Relaxed structures from a DFT study of Rh (Fm-3m); in tension along [110]

They can include metastable forms, forms that only their symmetry keeps from distorting, and reference structures, such as a clean host or a free molecule. Many lattices were held, and may come from another functional.

The crystal (Rh), relaxed in r2SCAN with its tensile strain held at 1% and its other strains free:
{"group": "Immm", "cell": {"a": 2.685, "b": 2.714, "c": 3.785}, "sites": [["Rh", "2a", 0, 0, 0]]}

The crystal (Rh), relaxed in r2SCAN with its tensile strain held at 2.5% and its other strains free:
{"group": "Immm", "cell": {"a": 2.681, "b": 2.754, "c": 3.763}, "sites": [["Rh", "2a", 0, 0, 0]]}

The crystal (Rh), relaxed in r2SCAN with its tensile strain held at 5% and its other strains free:
{"group": "Immm", "cell": {"a": 2.675, "b": 2.822, "c": 3.722}, "sites": [["Rh", "2a", 0, 0, 0]]}

The crystal (Rh), relaxed in r2SCAN with its tensile strain held at 7.5% and its other strains free:
{"group": "Immm", "cell": {"a": 2.668, "b": 2.889, "c": 3.677}, "sites": [["Rh", "2a", 0, 0, 0]]}

The crystal (Rh), relaxed in r2SCAN with its tensile strain held at 12.5% and its other strains free:
{"group": "Immm", "cell": {"a": 2.654, "b": 3.023, "c": 3.565}, "sites": [["Rh", "2a", 0, 0, 0]]}

The crystal (Rh), relaxed in r2SCAN with its tensile strain held at 8.75% and its other strains free:
{"group": "Immm", "cell": {"a": 2.665, "b": 2.922, "c": 3.651}, "sites": [["Rh", "2a", 0, 0, 0]]}

The crystal (Rh), relaxed in r2SCAN with its tensile strain held at 11.25% and its other strains free:
{"group": "Immm", "cell": {"a": 2.658, "b": 2.989, "c": 3.596}, "sites": [["Rh", "2a", 0, 0, 0]]}

The crystal (Rh), relaxed in r2SCAN with its tensile strain held at 10% and its other strains free:
{"group": "Immm", "cell": {"a": 2.661, "b": 2.956, "c": 3.624}, "sites": [["Rh", "2a", 0, 0, 0]]}

The crystal (Rh), relaxed in PBEsol with its tensile strain held at 1% and its other strains free:
{"group": "Immm", "cell": {"a": 2.671, "b": 2.7, "c": 3.765}, "sites": [["Rh", "2a", 0, 0, 0]]}

The crystal (Rh), relaxed in PBEsol with its tensile strain held at 2.5% and its other strains free:
{"group": "Immm", "cell": {"a": 2.668, "b": 2.74, "c": 3.742}, "sites": [["Rh", "2a", 0, 0, 0]]}

The crystal (Rh), relaxed in PBEsol with its tensile strain held at 5% and its other strains free:
{"group": "Immm", "cell": {"a": 2.662, "b": 2.807, "c": 3.703}, "sites": [["Rh", "2a", 0, 0, 0]]}

The crystal (Rh), relaxed in PBEsol with its tensile strain held at 7.5% and its other strains free:
{"group": "Immm", "cell": {"a": 2.656, "b": 2.874, "c": 3.659}, "sites": [["Rh", "2a", 0, 0, 0]]}

The crystal (Rh), relaxed in PBEsol with its tensile strain held at 12.5% and its other strains free:
{"group": "Immm", "cell": {"a": 2.643, "b": 3.007, "c": 3.55}, "sites": [["Rh", "2a", 0, 0, 0]]}

The crystal (Rh), relaxed in PBEsol with its tensile strain held at 8.75% and its other strains free:
{"group": "Immm", "cell": {"a": 2.653, "b": 2.907, "c": 3.634}, "sites": [["Rh", "2a", 0, 0, 0]]}

The crystal (Rh), relaxed in PBEsol with its tensile strain held at 11.25% and its other strains free:
{"group": "Immm", "cell": {"a": 2.647, "b": 2.974, "c": 3.58}, "sites": [["Rh", "2a", 0, 0, 0]]}

The crystal (Rh), relaxed in PBEsol with its tensile strain held at 10% and its other strains free:
{"group": "Immm", "cell": {"a": 2.65, "b": 2.94, "c": 3.607}, "sites": [["Rh", "2a", 0, 0, 0]]}

The crystal (Rh), relaxed in RPBE with its tensile strain held at 1% and its other strains free:
{"group": "Immm", "cell": {"a": 2.722, "b": 2.752, "c": 3.838}, "sites": [["Rh", "2a", 0, 0, 0]]}

The crystal (Rh), relaxed in RPBE with its tensile strain held at 2.5% and its other strains free:
{"group": "Immm", "cell": {"a": 2.719, "b": 2.793, "c": 3.816}, "sites": [["Rh", "2a", 0, 0, 0]]}

The crystal (Rh), relaxed in RPBE with its tensile strain held at 5% and its other strains free:
{"group": "Immm", "cell": {"a": 2.714, "b": 2.861, "c": 3.776}, "sites": [["Rh", "2a", 0, 0, 0]]}

The crystal (Rh), relaxed in RPBE with its tensile strain held at 7.5% and its other strains free:
{"group": "Immm", "cell": {"a": 2.708, "b": 2.929, "c": 3.731}, "sites": [["Rh", "2a", 0, 0, 0]]}

The crystal (Rh), relaxed in RPBE with its tensile strain held at 12.5% and its other strains free:
{"group": "Immm", "cell": {"a": 2.694, "b": 3.065, "c": 3.621}, "sites": [["Rh", "2a", 0, 0, 0]]}

The crystal (Rh), relaxed in RPBE with its tensile strain held at 8.75% and its other strains free:
{"group": "Immm", "cell": {"a": 2.704, "b": 2.963, "c": 3.706}, "sites": [["Rh", "2a", 0, 0, 0]]}

The crystal (Rh), relaxed in RPBE with its tensile strain held at 11.25% and its other strains free:
{"group": "Immm", "cell": {"a": 2.698, "b": 3.031, "c": 3.651}, "sites": [["Rh", "2a", 0, 0, 0]]}

The crystal (Rh), relaxed in RPBE with its tensile strain held at 10% and its other strains free:
{"group": "Immm", "cell": {"a": 2.701, "b": 2.997, "c": 3.679}, "sites": [["Rh", "2a", 0, 0, 0]]}
